Relaxed structures from a DFT study of these cases:
- interstitial B in NiSi (Pnma)
- a neutral Ni vacancy in NiSi (Pnma)
- B trapped at a vacancy of Ni in NiSi (Pnma)
- a neutral Si vacancy in NiSi (Pnma)
- B trapped at a vacancy of Si in NiSi (Pnma)
- B migration by the interstitial mechanism in NiSi (Pnma)

They can include metastable forms, forms that only their symmetry keeps from distorting, and reference structures, such as a clean host or a free molecule. Many lattices were held, and may come from another functional. Learned potentials proposed many of the starting structures, and made any amorphous part.

A perfect crystal (NiSi), loosely relaxed in r2SCAN+rVV10 with the lattice free:
{"group": "Pnma", "cell": {"a": 5.097, "b": 3.341, "c": 5.555}, "sites": [["Ni", "4c", 0.0083, 0.25, 0.6885], ["Si", "4c", 0.1787, 0.25, 0.084]]}

A supercell (1 B, 48 Ni and 48 Si atoms), relaxed in r2SCAN:
97
Lattice="0 0 -11.1441 0 -10.0322 -5.572 -10.2128 0 -5.572" pbc="T T T"
Ni -10.148 -9.191 -21.206
Si -9.272 -9.224 -19.017
Si -9.259 -5.859 -19.022
Ni -7.69 -7.534 -18.444
Ni -5.172 -7.518 -17.773
Si -6.721 -9.229 -17.201
Si -6.755 -5.828 -17.191
Si -3.498 -7.547 -16.265
Si -8.587 -4.167 -16.262
Si -8.588 -0.854 -16.26
Si -8.526 -7.505 -16.25
Ni -5.074 -9.202 -15.656
Ni -10.125 -9.122 -15.707
Ni -5.078 -5.838 -15.666
Ni -10.184 -2.51 -15.658
Ni -10.148 -5.861 -15.633
Ni -7.603 -9.197 -14.994
Ni -2.533 -5.929 -14.993
Ni -7.612 -5.822 -14.985
Ni -7.603 -2.509 -14.98
Ni -2.512 -9.16 -14.94
Si -6.03 -7.512 -14.407
Si -0.892 -7.536 -14.366
Si -6.002 -4.16 -14.396
Si -6.003 -0.851 -14.394
Si -4.205 -9.187 -13.461
Si -4.222 -5.862 -13.466
Si -9.301 -2.508 -13.464
Si -3.941 -2.51 -13.52
Si -9.261 -9.191 -13.447
Si -9.274 -5.825 -13.442
Ni -7.69 -7.513 -12.87
Ni -2.598 -7.514 -12.872
Ni -7.678 -4.154 -12.879
Ni -7.679 -0.866 -12.881
Ni -2.609 -4.39 -12.771
Ni -2.607 -0.633 -12.769
Ni -5.173 -7.529 -12.202
Ni -0.007 -7.535 -12.19
Ni -0.063 -4.161 -12.206
Ni -5.111 -4.11 -12.228
Ni -5.109 -0.906 -12.229
Si -6.757 -9.215 -11.615
Si -1.637 -9.172 -11.615
Si -6.724 -5.816 -11.623
Si -6.735 -2.506 -11.592
Si -1.61 -5.929 -11.528
Si -1.706 -2.509 -11.55
Si -8.526 -7.546 -10.675
Si -3.499 -7.502 -10.693
Si -8.574 -4.176 -10.679
Si -8.572 -0.841 -10.684
Si -3.468 -4.217 -10.636
Si -3.468 -0.801 -10.634
Ni -5.078 -9.21 -10.092
Ni -10.123 -5.928 -10.137
Ni -5.073 -5.847 -10.083
Ni -10.134 -2.505 -10.108
Ni -5.05 -2.509 -10.083
Ni -7.611 -9.227 -9.411
Ni -2.534 -9.115 -9.42
Ni -2.515 -5.886 -9.368
Ni -7.599 -5.847 -9.418
Ni -7.62 -2.503 -9.413
Ni -2.517 -2.508 -9.4
Si -6.029 -7.533 -8.833
Si -0.893 -7.508 -8.791
Si -6.025 -4.168 -8.822
Si -0.907 -4.186 -8.807
Si -6.025 -0.841 -8.824
Si -0.908 -0.826 -8.809
Si -4.221 -9.19 -7.891
Si -4.209 -5.86 -7.886
Si -9.317 -2.508 -7.93
Si -4.187 -2.507 -7.88
Ni -2.6 -7.531 -7.299
Ni -7.716 -4.154 -7.312
Ni -2.594 -4.197 -7.316
Ni -7.714 -0.859 -7.31
Ni -2.595 -0.821 -7.316
Ni -0.006 -7.512 -6.617
Ni -5.149 -4.178 -6.632
Ni -0.061 -4.166 -6.604
Ni -5.148 -0.828 -6.632
Ni -0.062 -0.839 -6.606
Si -1.611 -9.117 -5.957
Si -1.633 -5.87 -6.042
Si -6.738 -2.504 -6.03
Si -1.683 -2.506 -5.992
Si -3.451 -4.262 -5.143
Si -3.452 -0.752 -5.141
Ni -5.053 -2.505 -4.503
B -2.935 -2.508 -4.28
Si -0.902 -4.458 -3.261
Si -0.905 -0.559 -3.255
Ni -1.577 -2.511 -2.691
Ni -0.064 -0.855 -1.058

A supercell (1 B, 48 Ni and 48 Si atoms), relaxed in r2SCAN:
97
Lattice="0 0 -11.1441 0 -10.0322 -5.572 -10.2128 0 -5.572" pbc="T T T"
Ni -10.181 -9.207 -21.237
Si -9.315 -9.198 -19.032
Si -9.292 -5.832 -19.024
Ni -7.72 -7.513 -18.444
Ni -5.154 -7.487 -17.762
Si -6.768 -9.175 -17.191
Si -6.763 -5.831 -17.179
Si -8.586 -7.515 -16.257
Si -3.463 -7.493 -16.268
Si -8.58 -0.85 -16.266
Si -8.565 -4.163 -16.246
Ni -10.172 -9.2 -15.661
Ni -5.061 -9.15 -15.734
Ni -10.17 -5.848 -15.657
Ni -5.072 -5.83 -15.657
Ni -10.18 -2.506 -15.664
Ni -7.638 -9.174 -14.996
Ni -2.483 -9.17 -15.019
Ni -7.647 -5.853 -14.979
Ni -2.501 -5.86 -14.978
Ni -7.62 -2.507 -14.969
Si -6.038 -7.505 -14.416
Si -0.895 -7.518 -14.398
Si -6.059 -4.289 -14.267
Si -6.032 -0.846 -14.256
Si -4.17 -9.111 -13.585
Si -9.298 -9.206 -13.461
Si -9.326 -5.858 -13.462
Si -9.31 -2.517 -13.469
Si -4.185 -5.877 -13.449
Si -4.176 -2.568 -13.365
Ni -7.718 -7.511 -12.88
Ni -2.576 -7.518 -12.879
Ni -2.58 -4.206 -12.861
Ni -2.596 -0.848 -12.875
Ni -7.743 -4.208 -12.838
Ni -7.734 -0.848 -12.848
Ni -5.155 -7.557 -12.211
Ni -0.044 -7.512 -12.201
Ni -0.031 -4.166 -12.192
Ni -5.139 -0.83 -12.178
Ni -5.155 -4.233 -12.127
Si -6.792 -9.178 -11.61
Si -1.629 -9.184 -11.621
Si -6.754 -5.879 -11.587
Si -1.628 -5.854 -11.597
Si -6.756 -2.53 -11.599
Si -1.647 -2.516 -11.611
Si -8.592 -7.526 -10.662
Si -3.475 -7.524 -10.68
Si -8.589 -4.187 -10.656
Si -3.456 -4.201 -10.66
Si -8.579 -0.837 -10.662
Si -3.459 -0.83 -10.67
Ni -5.068 -5.864 -10.084
Ni -10.171 -5.85 -10.085
Ni -10.172 -2.506 -10.087
Ni -5.061 -2.521 -10.11
Ni -5.082 -9.146 -10.046
Ni -7.643 -9.199 -9.401
Ni -2.518 -9.198 -9.408
Ni -7.626 -5.851 -9.398
Ni -2.508 -5.865 -9.407
Ni -7.623 -2.511 -9.412
Ni -2.514 -2.508 -9.417
Si -6.04 -0.8 -8.935
Si -6.037 -7.501 -8.792
Si -0.913 -7.528 -8.832
Si -6.016 -4.18 -8.829
Si -0.915 -4.176 -8.826
Si -0.912 -0.836 -8.828
Si -4.181 -9.172 -7.855
Si -4.189 -5.857 -7.906
Si -9.301 -2.505 -7.896
Si -4.208 -2.5 -7.916
Ni -2.584 -7.521 -7.311
Ni -2.597 -4.17 -7.313
Ni -7.685 -4.136 -7.298
Ni -7.69 -0.846 -7.332
Ni -2.592 -0.839 -7.325
Ni -5.149 -0.677 -6.827
Ni -0.042 -7.534 -6.626
Ni -5.145 -4.192 -6.638
Ni -0.05 -4.176 -6.622
Ni -0.042 -0.842 -6.626
Si -1.636 -9.196 -6.059
Si -1.627 -5.85 -6.045
Si -6.633 -2.469 -6.036
Si -1.635 -2.513 -6.041
Si -3.355 -0.84 -5.154
Si -3.433 -4.22 -5.125
B -5.355 -1.001 -4.972
Ni -5.045 -2.781 -4.353
Ni -2.518 -2.524 -3.83
Si -0.922 -0.837 -3.252
Si -0.913 -4.177 -3.249
Ni -0.054 -0.841 -1.06

A supercell (1 B, 48 Ni and 48 Si atoms), relaxed in r2SCAN:
97
Lattice="0 0 -11.1441 0 -10.0322 -5.572 -10.2128 0 -5.572" pbc="T T T"
Ni -10.149 -9.189 -21.237
Si -9.273 -5.869 -19.056
Si -9.289 -9.194 -19.041
Ni -7.684 -7.534 -18.451
Ni -5.135 -7.535 -17.765
Si -6.72 -9.212 -17.195
Si -6.725 -5.861 -17.189
Si -8.556 -7.531 -16.255
Si -3.449 -7.502 -16.255
Si -8.541 -4.198 -16.256
Ni -10.159 -9.204 -15.671
Ni -5.068 -9.164 -15.66
Ni -10.148 -5.863 -15.666
Ni -5.049 -5.848 -15.666
Ni -10.125 -2.508 -15.636
Ni -7.599 -9.194 -14.995
Ni -2.476 -9.145 -14.956
Ni -7.602 -5.86 -14.985
Ni -2.503 -5.828 -14.982
Ni -7.621 -2.503 -14.999
Si -6.003 -7.507 -14.384
Si -0.893 -7.503 -14.394
Si -6.026 -4.18 -14.425
Si -6.025 -0.829 -14.424
Si -4.236 -2.508 -13.666
Si -9.268 -9.186 -13.486
Si -4.179 -9.181 -13.455
Si -9.287 -5.862 -13.47
Si -4.171 -5.836 -13.455
Si -9.278 -2.511 -13.444
Ni -7.683 -7.517 -12.88
Ni -2.576 -7.514 -12.874
Ni -7.681 -4.185 -12.885
Ni -2.595 -4.101 -12.852
Ni -7.682 -0.833 -12.885
Ni -2.594 -0.921 -12.848
Ni -5.134 -7.516 -12.196
Ni -0.024 -7.516 -12.201
Ni -0.01 -4.215 -12.203
Ni -5.098 -4.093 -12.209
Ni -5.096 -0.921 -12.207
Si -1.429 -2.508 -11.655
Si -6.727 -9.189 -11.619
Si -1.623 -9.193 -11.621
Si -6.718 -5.836 -11.626
Si -1.626 -5.844 -11.613
Si -6.797 -2.507 -11.599
B -3.547 -2.507 -11.606
Si -8.558 -7.521 -10.687
Si -3.448 -7.549 -10.684
Si -8.567 -4.188 -10.682
Si -8.564 -0.833 -10.683
Si -3.479 -4.333 -10.591
Si -3.483 -0.688 -10.581
Ni -5.049 -9.201 -10.095
Ni -10.159 -5.851 -10.098
Ni -5.068 -5.89 -10.088
Ni -10.164 -2.509 -10.095
Ni -5.027 -2.514 -10.122
Ni -2.509 -2.51 -9.471
Ni -7.604 -9.181 -9.414
Ni -2.503 -9.217 -9.411
Ni -7.601 -5.855 -9.423
Ni -2.476 -5.902 -9.385
Ni -7.6 -2.51 -9.415
Si -6.001 -7.539 -8.809
Si -0.895 -7.544 -8.826
Si -6 -4.19 -8.837
Si -0.892 -4.183 -8.832
Si -6.001 -0.829 -8.84
Si -0.891 -0.832 -8.83
Si -4.169 -9.218 -7.883
Si -4.179 -5.875 -7.88
Si -9.277 -2.511 -7.899
Si -4.16 -2.512 -7.898
Ni -2.575 -7.539 -7.302
Ni -7.684 -4.196 -7.317
Ni -2.576 -4.194 -7.33
Ni -7.684 -0.831 -7.319
Ni -2.576 -0.83 -7.33
Ni -0.024 -7.536 -6.632
Ni -5.136 -4.179 -6.649
Ni -0.032 -4.192 -6.634
Ni -5.134 -0.836 -6.65
Ni -0.033 -0.828 -6.632
Si -6.757 -2.508 -6.074
Si -1.617 -2.51 -6.076
Si -1.629 -9.204 -6.038
Si -1.623 -5.858 -6.047
Si -3.45 -4.187 -5.144
Si -8.542 -0.817 -5.114
Si -3.45 -0.831 -5.142
Ni -5.07 -2.509 -4.6
Ni -2.483 -2.508 -3.89
Si -0.902 -0.839 -3.251
Si -0.898 -4.173 -3.25
Ni -0.012 -0.795 -1.06

A supercell (47 Ni and 48 Si atoms), relaxed in r2SCAN:
95
Lattice="0 0 -11.1441 0 -10.0322 -5.572 -10.2128 0 -5.572" pbc="T T T"
Ni -10.176 -9.167 -21.223
Si -9.303 -9.193 -19.033
Si -9.303 -5.832 -19.023
Ni -7.71 -7.523 -18.435
Ni -5.154 -7.517 -17.771
Si -6.746 -9.194 -17.18
Si -6.753 -5.847 -17.18
Si -8.714 -0.838 -16.352
Si -3.455 -7.53 -16.269
Si -8.567 -4.168 -16.256
Si -8.591 -7.54 -16.223
Ni -5.055 -9.195 -15.67
Ni -5.069 -5.856 -15.663
Ni -10.166 -5.827 -15.666
Ni -10.178 -9.222 -15.65
Ni -10.175 -2.542 -15.649
Ni -7.628 -9.211 -14.974
Ni -2.499 -9.194 -14.998
Ni -7.623 -5.854 -14.983
Ni -2.515 -5.855 -14.987
Ni -7.64 -2.471 -15.001
Si -6.024 -7.532 -14.397
Si -0.911 -7.51 -14.374
Si -6.044 -4.171 -14.399
Si -6.033 -0.834 -14.407
Si -4.173 -9.192 -13.47
Si -9.302 -5.876 -13.451
Si -4.195 -5.856 -13.47
Si -9.302 -2.514 -13.46
Si -4.208 -2.519 -13.471
Si -9.308 -9.314 -13.421
Ni -7.7 -7.528 -12.881
Ni -2.587 -7.515 -12.863
Ni -7.71 -4.182 -12.862
Ni -2.593 -4.186 -12.889
Ni -7.704 -0.836 -12.882
Ni -2.621 -0.837 -12.868
Ni -5.144 -7.524 -12.198
Ni -0.039 -7.518 -12.188
Ni -5.154 -4.188 -12.198
Ni -0.03 -4.104 -12.22
Ni -5.148 -0.835 -12.206
Si -1.603 -2.476 -11.652
Si -6.749 -9.199 -11.609
Si -1.635 -9.199 -11.601
Si -6.753 -5.855 -11.607
Si -1.619 -5.83 -11.613
Si -6.746 -2.506 -11.606
Si -8.569 -7.539 -10.683
Si -3.466 -7.527 -10.672
Si -8.589 -4.167 -10.651
Si -3.456 -4.177 -10.696
Si -8.574 -0.837 -10.696
Si -3.452 -0.837 -10.69
Ni -5.069 -9.195 -10.095
Ni -10.166 -5.875 -10.093
Ni -5.07 -5.854 -10.09
Ni -10.177 -2.485 -10.079
Ni -5.054 -2.51 -10.099
Ni -7.64 -9.23 -9.428
Ni -2.513 -9.204 -9.405
Ni -7.623 -5.85 -9.41
Ni -2.516 -5.846 -9.414
Ni -7.628 -2.491 -9.402
Ni -2.497 -2.507 -9.426
Si -0.902 -0.835 -8.853
Si -6.043 -7.532 -8.825
Si -0.91 -7.517 -8.846
Si -6.023 -4.169 -8.827
Si -0.912 -4.192 -8.8
Si -6.001 -0.834 -8.833
Si -4.206 -9.19 -7.899
Si -4.196 -5.851 -7.897
Si -4.173 -2.515 -7.899
Si -9.306 -2.393 -7.848
Ni -2.592 -7.52 -7.317
Ni -7.699 -4.177 -7.309
Ni -2.587 -4.191 -7.292
Ni -7.678 -0.836 -7.3
Ni -2.585 -0.837 -7.314
Ni -0.031 -7.597 -6.648
Ni -5.145 -4.176 -6.627
Ni -0.037 -4.185 -6.614
Ni -5.142 -0.836 -6.633
Ni -0.046 -0.835 -6.636
Si -1.605 -9.224 -6.078
Si -1.619 -5.871 -6.043
Si -6.751 -2.501 -6.037
Si -1.635 -2.503 -6.029
Si -3.468 -4.18 -5.101
Si -3.465 -0.838 -5.11
Ni -5.071 -2.509 -4.522
Ni -2.514 -2.501 -3.833
Si -0.909 -4.181 -3.271
Si -0.895 -0.836 -3.135

A supercell (1 B, 47 Ni and 48 Si atoms), relaxed in r2SCAN:
96
Lattice="0 0 -11.1441 0 -10.0322 -5.572 -10.2128 0 -5.572" pbc="T T T"
Ni -10.194 -9.086 -21.176
Si -9.305 -9.181 -19.02
Si -9.288 -5.855 -19.025
Ni -7.698 -7.527 -18.445
Ni -5.149 -7.526 -17.772
Si -6.734 -9.2 -17.191
Si -6.736 -5.848 -17.179
Si -8.845 -0.84 -16.33
Si -8.569 -7.522 -16.246
Si -3.464 -7.524 -16.247
Si -8.57 -4.184 -16.249
Ni -10.169 -9.207 -15.665
Ni -5.043 -9.201 -15.671
Ni -10.17 -5.847 -15.653
Ni -5.06 -5.842 -15.655
Ni -10.194 -2.628 -15.601
Ni -7.603 -9.191 -15
Ni -2.487 -9.202 -14.984
Ni -7.607 -5.858 -14.982
Ni -2.526 -5.837 -14.971
Ni -7.667 -2.445 -15.033
Si -6 -7.528 -14.398
Si -6.044 -4.153 -14.409
Si -6.032 -0.836 -14.388
Si -0.928 -7.472 -14.337
Si -4.171 -9.198 -13.47
Si -9.289 -9.108 -13.512
Si -9.285 -5.854 -13.454
Si -4.201 -5.854 -13.457
Si -4.202 -2.508 -13.468
Si -9.304 -2.53 -13.446
Ni -7.681 -7.531 -12.872
Ni -7.698 -4.182 -12.874
Ni -2.6 -4.182 -12.877
Ni -7.715 -0.84 -12.881
Ni -2.601 -7.514 -12.85
Ni -2.595 -0.838 -12.85
Ni -5.145 -7.535 -12.194
Ni -0.039 -7.515 -12.166
Ni -5.149 -4.183 -12.2
Ni -0.048 -4.189 -12.194
Ni -5.143 -0.836 -12.199
Si -6.743 -9.206 -11.614
Si -1.639 -9.198 -11.602
Si -6.739 -5.857 -11.603
Si -1.642 -5.843 -11.594
Si -6.732 -2.506 -11.618
Si -1.618 -2.52 -11.606
Si -8.569 -7.525 -10.675
Si -3.472 -7.548 -10.659
Si -8.564 -4.184 -10.674
Si -3.467 -4.186 -10.675
Si -8.57 -0.838 -10.685
Si -3.437 -0.839 -10.691
Ni -5.075 -9.217 -10.093
Ni -10.17 -5.859 -10.079
Ni -5.062 -5.866 -10.08
Ni -10.167 -2.504 -10.094
Ni -5.042 -2.504 -10.1
Ni -7.668 -9.262 -9.46
Ni -2.492 -9.217 -9.387
Ni -2.527 -5.866 -9.399
Ni -7.608 -5.846 -9.407
Ni -7.602 -2.51 -9.428
Ni -2.489 -2.505 -9.411
Si -0.882 -0.838 -8.856
Si -6.047 -7.552 -8.838
Si -0.916 -7.517 -8.825
Si -6 -4.171 -8.825
Si -0.927 -4.234 -8.763
Si -5.991 -0.834 -8.84
Si -4.203 -9.202 -7.897
Si -4.204 -5.856 -7.883
Si -9.29 -2.594 -7.938
Si -4.172 -2.508 -7.896
Ni -2.602 -7.523 -7.307
Ni -7.683 -4.177 -7.302
Ni -2.602 -4.193 -7.277
Ni -7.655 -0.835 -7.318
Ni -2.575 -0.839 -7.317
B -9.714 -0.832 -7.079
Ni -0.046 -7.512 -6.621
Ni -5.143 -4.166 -6.621
Ni -0.038 -4.192 -6.594
Ni -5.148 -0.834 -6.63
Ni -0.04 -0.836 -6.638
Si -1.619 -9.181 -6.036
Si -1.644 -5.859 -6.021
Si -6.741 -2.496 -6.045
Si -1.638 -2.505 -6.029
Si -3.469 -4.159 -5.087
Si -3.457 -0.838 -5.116
Ni -5.076 -2.492 -4.52
Ni -2.491 -2.482 -3.814
Si -0.917 -4.183 -3.252
Si -0.846 -0.835 -3.146

A supercell (48 Ni and 47 Si atoms), relaxed in r2SCAN:
95
Lattice="0 0 -11.1441 0 -10.0322 -5.572 -10.2128 0 -5.572" pbc="T T T"
Ni -10.176 -9.183 -21.217
Si -9.296 -5.833 -19.055
Si -9.306 -9.182 -19.029
Ni -7.7 -7.521 -18.447
Ni -5.146 -7.537 -17.769
Si -6.753 -9.201 -17.172
Si -6.742 -5.839 -17.194
Si -8.581 -7.529 -16.255
Si -3.461 -7.528 -16.251
Si -8.576 -4.188 -16.249
Si -8.579 -0.838 -16.227
Ni -10.127 -9.168 -15.693
Ni -5.065 -9.208 -15.66
Ni -10.175 -5.881 -15.664
Ni -5.07 -5.858 -15.663
Ni -10.176 -2.526 -15.644
Ni -7.63 -9.202 -14.976
Ni -2.508 -9.2 -14.995
Ni -7.615 -5.859 -14.988
Ni -2.515 -5.834 -14.986
Ni -7.627 -2.516 -14.974
Si -6.03 -7.535 -14.395
Si -0.92 -7.506 -14.404
Si -6.014 -4.175 -14.394
Si -6.038 -0.833 -14.391
Si -9.386 -9.257 -13.501
Si -4.18 -9.207 -13.464
Si -9.296 -5.873 -13.479
Si -4.192 -5.85 -13.463
Si -9.308 -2.518 -13.453
Si -4.174 -2.486 -13.472
Ni -7.718 -7.556 -12.879
Ni -2.592 -7.525 -12.879
Ni -7.7 -4.181 -12.878
Ni -2.588 -4.168 -12.871
Ni -7.715 -0.836 -12.87
Ni -2.581 -0.836 -12.873
Ni -5.149 -7.527 -12.204
Ni -0.041 -7.49 -12.221
Ni -5.145 -4.168 -12.198
Ni -0.035 -4.193 -12.192
Ni -5.164 -0.838 -12.194
Si -6.75 -9.204 -11.607
Si -1.631 -9.197 -11.573
Si -6.748 -5.859 -11.622
Si -1.645 -5.849 -11.609
Si -6.756 -2.5 -11.6
Si -1.599 -2.479 -11.65
Si -8.579 -7.519 -10.679
Si -3.481 -7.528 -10.685
Si -8.582 -4.181 -10.686
Si -3.459 -4.18 -10.678
Si -8.608 -0.838 -10.656
Si -3.455 -0.837 -10.71
Ni -5.08 -9.2 -10.091
Ni -10.178 -5.828 -10.093
Ni -5.072 -5.846 -10.089
Ni -10.123 -2.537 -10.121
Ni -5.065 -2.503 -10.09
Ni -7.626 -9.185 -9.404
Ni -2.522 -9.141 -9.423
Ni -2.516 -5.871 -9.411
Ni -7.614 -5.845 -9.416
Ni -7.631 -2.504 -9.403
Ni -2.508 -2.503 -9.426
Si -0.908 -7.577 -8.826
Si -6.014 -7.527 -8.819
Si -6.031 -4.167 -8.82
Si -0.919 -4.2 -8.831
Si -6.025 -0.837 -8.803
Si -0.912 -0.836 -8.822
Si -4.176 -9.222 -7.9
Si -4.191 -5.855 -7.886
Si -4.181 -2.499 -7.894
Si -9.39 -2.447 -7.928
Ni -2.591 -7.54 -7.299
Ni -2.592 -4.172 -7.306
Ni -7.718 -4.148 -7.305
Ni -7.72 -0.835 -7.298
Ni -2.585 -0.839 -7.294
Ni -0.042 -4.212 -6.651
Ni -0.037 -7.514 -6.621
Ni -5.149 -4.17 -6.629
Ni -5.119 -0.835 -6.6
Ni -0.046 -0.83 -6.621
Si -1.604 -9.225 -6.074
Si -1.646 -5.854 -6.043
Si -6.751 -2.494 -6.033
Si -1.625 -2.503 -5.998
Si -3.481 -4.178 -5.114
Si -3.415 -0.836 -5.032
Ni -5.079 -2.499 -4.517
Ni -2.518 -2.565 -3.849
Si -0.904 -4.129 -3.254
Ni -0.01 -0.834 -1.001

A supercell (1 B, 48 Ni and 47 Si atoms), relaxed in r2SCAN:
96
Lattice="0 0 -11.1441 0 -10.0322 -5.572 -10.2128 0 -5.572" pbc="T T T"
Ni -10.174 -9.195 -21.237
Si -9.299 -9.196 -19.045
Si -9.308 -5.854 -19.036
Ni -7.705 -7.524 -18.441
Ni -5.144 -7.529 -17.77
Si -6.745 -9.191 -17.176
Si -6.746 -5.853 -17.177
Si -8.587 -0.838 -16.258
Si -8.618 -7.565 -16.227
Si -3.463 -7.52 -16.249
Si -8.577 -4.189 -16.247
Ni -5.061 -9.199 -15.665
Ni -10.175 -5.872 -15.658
Ni -5.063 -5.848 -15.658
Ni -10.174 -2.513 -15.664
Ni -7.634 -9.197 -14.972
Ni -2.513 -9.202 -14.995
Ni -7.627 -5.869 -14.983
Ni -2.509 -5.837 -14.984
Ni -7.622 -2.504 -14.986
Si -6.019 -7.525 -14.39
Si -0.922 -7.521 -14.404
Si -6.029 -4.178 -14.392
Si -6.017 -0.833 -14.396
Si -9.34 -9.235 -13.468
Si -4.191 -9.198 -13.469
Si -9.306 -5.855 -13.463
Si -4.185 -5.853 -13.461
Si -9.299 -2.51 -13.47
Si -4.168 -2.498 -13.469
Ni -7.708 -7.53 -12.877
Ni -2.586 -7.533 -12.867
Ni -7.705 -4.183 -12.869
Ni -2.583 -4.181 -12.88
Ni -7.696 -0.836 -12.879
Ni -2.505 -0.838 -12.938
Ni -5.137 -7.523 -12.191
Ni -0.048 -7.542 -12.196
Ni -5.143 -4.174 -12.199
Ni -0.038 -4.182 -12.201
Ni -5.135 -0.838 -12.201
Si -6.749 -9.19 -11.611
Si -1.639 -9.219 -11.598
Si -1.636 -5.856 -11.607
Si -6.747 -5.85 -11.607
Si -6.747 -2.511 -11.605
Si -1.63 -2.511 -11.624
Si -3.452 -7.561 -10.654
Si -8.579 -7.519 -10.678
Si -3.462 -4.189 -10.677
Si -8.617 -4.145 -10.657
Si -8.54 -0.839 -10.695
Si -3.449 -0.839 -10.711
Ni -5.068 -9.193 -10.091
Ni -5.064 -5.859 -10.085
Ni -10.176 -5.836 -10.086
Ni -5.062 -2.511 -10.093
Ni -0.015 -9.402 -10.013
Ni -2.475 -9.282 -9.396
Ni -7.622 -9.196 -9.415
Ni -2.509 -5.866 -9.41
Ni -7.627 -5.837 -9.411
Ni -7.633 -2.51 -9.4
Ni -2.514 -2.503 -9.424
Si -0.91 -7.58 -8.852
Si -6.027 -7.523 -8.818
Si -6.02 -4.178 -8.817
Si -0.92 -4.181 -8.831
Si -6.027 -0.836 -8.827
Si -0.913 -0.836 -8.829
Si -4.166 -9.212 -7.895
Si -4.184 -5.854 -7.886
Si -9.337 -2.474 -7.892
Si -4.192 -2.51 -7.899
Ni -2.584 -7.524 -7.308
Ni -7.708 -4.18 -7.303
Ni -2.586 -4.17 -7.295
Ni -7.708 -0.835 -7.305
Ni -2.602 -0.838 -7.321
Ni -0.04 -7.523 -6.631
Ni -5.138 -4.177 -6.619
Ni -0.047 -4.163 -6.624
Ni -5.159 -0.837 -6.63
Ni -0.042 -0.831 -6.638
Si -1.634 -9.192 -6.053
Si -1.637 -5.846 -6.038
Si -6.751 -2.51 -6.039
Si -1.634 -2.482 -6.027
Si -3.453 -4.147 -5.082
Si -3.482 -0.836 -5.126
Ni -5.067 -2.51 -4.519
Ni -0.012 -2.306 -4.441
Ni -2.474 -2.423 -3.825
Si -0.908 -4.123 -3.278
B -0.946 -0.836 -3.149
Ni -0.056 -0.834 -1.067
